CuVSSe (Pmm2)

The formula and the starting structure were drawn at random, so another structure may well be more stable.

Method
Structure relaxed by PBEsol in the program GPAW. Relaxed separately: the machine-learned potential PET-OMat-S.

Computing times, on virtual CPUs of a shared server
Method | k-points | One run
PBEsol (GPAW) | 10×10×7 | 1.9 min on 4 CPUs
PET-OMat-S | n/a | under 1 s on 1 CPU
One run is the wall time to compute the 4-atom cell from scratch, at fixed geometry with those k-points, plus any analysis of its bands, orbitals and charges, which differs between methods.

The density of states is a broadened average over interpolated bands, and can be 20% or more from the value at the Fermi level itself. The formation energy's elemental references include the S8 molecule. Bulk CuVSSe was computed with parallel spins. At its relaxed geometry under PBEsol, the lower of two antiparallel starts ends about 35 meV per magnetic atom higher, and no other order was tried.

Properties
Property | Method and value
Formation energy (eV/atom) | PBEsol gives −0.435, PET-OMat-S gives −0.454
Bulk modulus (GPa) | PBEsol gives 84, PET-OMat-S gives 71
Density of states within 0.4 eV of E_F (states/eV per atom) | PBEsol gives 0.45
Shear modulus (GPa) | PBEsol gives 15, PET-OMat-S gives 15

Stability
At 0 K, PBEsol finds no imaginary vibration at the zone centre.

Structure
Orthorhombic, Pmm2 (No. 25), with a = 3.856 Å, b = 3.862 Å, c = 5.249 Å
S 1c (1/2, 0, 0.104)
V 1d (1/2, 1/2, 0.872)
Cu 1a (0, 0, 0.320)
Se 1b (0, 1/2, 0.597)